Relaxed structures: Fm-3m HoS(100) on Fd-3m YPt2(100)

2 cells of HoS(100) on 1 of YPt2(100), with [010] along [011]; the film is strained by −1.1% and −1.1% in the plane and +0.4% along its normal. The learned potential PET-MAD placed the film on the substrate, for up to three pairs of terminations. DFT then relaxed up to 6 Å on each side of the interface, with the rest of the substrate held and the rest of the film rigid, and the same atoms of each slab alone.

The interface (10 Ho, 14 Pt, 10 S and 7 Y atoms), relaxed in r2SCAN+rVV10:
41
Lattice="5.3971 0 0 0 5.3971 0 0 0 40.32" pbc="T T F"
Y 2.321 0.007 7.152
Pt 0.07 1.44 8.006
Pt 0.057 3.978 8
Y 2.628 2.708 9.053
Pt 3.808 0.01 9.632
Pt 1.11 5.396 10.045
Y 5.338 2.698 10.892
Pt 2.717 1.361 11.754
Pt 2.724 4.074 11.777
Y 0 0 12.724
Pt 1.349 2.699 13.678
Pt 4.048 2.699 13.678
Y 2.748 0.027 14.602
Pt 5.363 4.162 15.511
Pt 5.359 1.453 15.675
Y 2.717 2.723 16.538
Pt 1.594 0.006 17.245
Pt 4.351 5.369 17.732
Y 5.369 2.701 18.522
Pt 2.671 1.394 19.25
Pt 2.623 4.019 19.277
Ho 4.925 5.378 20.715
Ho 2.346 2.676 21.748
S 5.056 2.676 21.85
S 2.289 5.376 21.959
S 2.328 2.679 24.606
Ho 5.027 2.678 24.599
Ho 2.318 5.377 24.629
S 5.018 5.377 24.607
Ho 2.313 2.679 27.38
S 5.012 2.679 27.38
S 2.313 5.378 27.38
Ho 5.012 5.378 27.38
S 2.312 2.679 30.096
S 5.011 5.378 30.096
Ho 5.011 2.679 30.176
Ho 2.312 5.377 30.176
Ho 2.311 2.68 32.736
Ho 5.01 5.378 32.736
S 5.009 2.68 33.072
S 2.311 5.378 33.072

The slab of Fd-3m YPt2(100) alone (14 Pt and 7 Y atoms), relaxed in r2SCAN+rVV10:
21
Lattice="5.3971 0 0 0 5.3971 0 0 0 25.6" pbc="T T F"
Y 2.321 0.007 6.766
Pt 0.07 1.44 7.62
Pt 0.057 3.978 7.614
Y 2.628 2.708 8.668
Pt 3.808 0.01 9.246
Pt 1.11 5.396 9.659
Y 5.338 2.698 10.506
Pt 2.717 1.361 11.368
Pt 2.724 4.074 11.391
Y 0 0 12.338
Pt 1.349 2.699 13.292
Pt 4.048 2.699 13.292
Y 2.707 0.06 14.204
Pt 0 4.262 15.034
Pt 5.39 1.546 15.352
Y 2.701 2.757 16.175
Pt 1.394 5.388 17.01
Pt 4.061 5.371 17.054
Y 0 2.764 18.21
Pt 2.706 1.466 18.782
Pt 2.691 4.047 18.879

The strained slab of Fm-3m HoS(100) alone (10 Ho and 10 S atoms), relaxed in r2SCAN+rVV10:
20
Lattice="5.3971 0 0 0 5.3971 0 0 0 25.6" pbc="T T F"
S 4.95 2.679 7.131
S 2.251 5.377 7.131
Ho 2.252 2.678 7.525
Ho 4.95 5.377 7.525
Ho 4.951 2.679 9.982
Ho 2.252 5.377 9.982
S 2.252 2.679 10.141
S 4.951 5.378 10.141
Ho 2.252 2.68 12.803
S 4.951 2.68 12.803
S 2.252 5.379 12.803
Ho 4.951 5.379 12.803
S 2.251 2.68 15.52
S 4.95 5.379 15.52
Ho 4.95 2.68 15.6
Ho 2.252 5.378 15.6
Ho 2.251 2.681 18.16
Ho 4.949 5.38 18.16
S 4.949 2.681 18.495
S 2.25 5.38 18.495

The interface (10 Ho, 14 Pt, 10 S and 7 Y atoms), relaxed in r2SCAN+rVV10:
41
Lattice="5.3971 0 0 0 5.3971 0 0 0 40.32" pbc="T T F"
Pt 5.396 3.513 7.154
Y 2.7 2.642 7.663
Pt 1.296 0.063 8.549
Pt 4.094 0.061 8.547
Y 0.003 2.597 9.646
Pt 2.698 1.362 10.441
Pt 2.697 4.079 10.446
Y 0 5.351 11.44
Pt 1.349 2.699 12.353
Pt 4.048 2.699 12.353
Y 2.699 0 13.307
Pt 0 1.349 14.261
Pt 0 4.048 14.261
Y 2.721 2.699 15.204
Pt 1.374 0 16.151
Pt 4.045 5.396 16.185
Y 0.073 2.696 17.043
Pt 2.639 1.361 18.123
Pt 2.64 4.027 18.116
Y 0.042 5.393 18.817
Pt 4.482 2.7 19.733
Ho 1.702 2.69 20.589
S 1.376 5.386 21.823
Ho 4.066 5.381 22.004
S 3.985 2.682 22.16
Ho 1.371 5.379 24.621
S 1.38 2.68 24.743
S 4.077 5.379 24.713
Ho 4.085 2.681 24.752
Ho 1.367 2.68 27.48
S 4.066 2.68 27.48
S 1.367 5.379 27.48
Ho 4.066 5.379 27.48
S 1.366 2.68 30.196
S 4.065 5.379 30.196
Ho 4.065 2.679 30.277
Ho 1.367 5.378 30.277
Ho 1.365 2.681 32.837
Ho 4.064 5.379 32.837
S 4.063 2.681 33.172
S 1.365 5.379 33.172

The slab of Fd-3m YPt2(100) alone (14 Pt and 7 Y atoms), relaxed in r2SCAN+rVV10:
21
Lattice="5.3971 0 0 0 5.3971 0 0 0 25.6" pbc="T T F"
Pt 5.396 3.513 6.652
Y 2.7 2.642 7.162
Pt 1.296 0.063 8.047
Pt 4.094 0.061 8.045
Y 0.003 2.597 9.144
Pt 2.698 1.362 9.939
Pt 2.697 4.079 9.944
Y 0 5.351 10.938
Pt 1.349 2.699 11.851
Pt 4.048 2.699 11.851
Y 2.699 0 12.805
Pt 0 1.349 13.759
Pt 0 4.048 13.759
Y 2.8 2.699 14.667
Pt 1.458 0 15.61
Pt 4.132 5.394 15.782
Y 0.168 2.696 16.488
Pt 2.643 1.403 17.572
Pt 2.639 3.994 17.572
Y 0.154 5.395 18.465
Pt 4.564 2.701 18.942

The interface (10 Ho, 14 Pt, 10 S and 7 Y atoms), relaxed in r2SCAN+rVV10:
41
Lattice="5.3971 0 0 0 5.3971 0 0 0 40.32" pbc="T T F"
Pt 0.001 1.44 7.311
Pt 0.001 3.992 7.291
Y 2.698 2.71 7.854
Pt 1.34 0.001 9.111
Pt 4.061 5.395 9.113
Y 0.003 2.704 9.94
Pt 2.7 1.362 10.951
Pt 2.697 4.05 10.963
Y 0.001 0.001 11.902
Pt 1.349 2.699 12.838
Pt 4.048 2.699 12.838
Y 2.699 0 13.792
Pt 0 1.343 14.753
Pt 0.001 4.051 14.755
Y 2.7 2.698 15.62
Pt 1.388 5.396 16.663
Pt 4.019 5.395 16.668
Y 0.001 2.693 17.483
Pt 2.703 1.398 18.695
Pt 2.703 3.987 18.692
Y 0.01 5.391 19.118
Ho 2.71 5.386 21.235
Ho 0.014 2.688 21.462
S 0.012 5.386 21.843
S 2.712 2.687 21.998
S 0.015 2.685 24.49
S 2.713 5.384 24.508
Ho 2.714 2.685 24.62
Ho 0.015 5.384 24.574
Ho 0.015 2.685 27.325
S 2.713 2.685 27.325
S 0.015 5.384 27.325
Ho 2.713 5.384 27.325
S 0.014 2.685 30.041
S 2.712 5.384 30.041
Ho 2.713 2.684 30.121
Ho 0.014 5.383 30.121
Ho 0.013 2.686 32.681
Ho 2.711 5.385 32.681
S 2.711 2.686 33.016
S 0.012 5.385 33.016

The slab of Fd-3m YPt2(100) alone (14 Pt and 7 Y atoms), relaxed in r2SCAN+rVV10:
21
Lattice="5.3971 0 0 0 5.3971 0 0 0 25.6" pbc="T T F"
Pt 0.001 1.44 6.785
Pt 0.001 3.992 6.764
Y 2.698 2.71 7.328
Pt 1.34 0.001 8.585
Pt 4.061 5.395 8.586
Y 0.003 2.704 9.413
Pt 2.7 1.362 10.425
Pt 2.697 4.05 10.436
Y 0.001 0.001 11.375
Pt 1.349 2.699 12.311
Pt 4.048 2.699 12.311
Y 2.699 0 13.265
Pt 5.376 1.342 14.228
Pt 5.379 4.062 14.222
Y 2.733 2.699 15.114
Pt 1.547 0.004 15.997
Pt 4.241 5.391 16.337
Y 0.047 2.703 16.931
Pt 2.658 1.429 18.004
Pt 2.638 3.977 18.012
Y 0.291 0.007 18.811
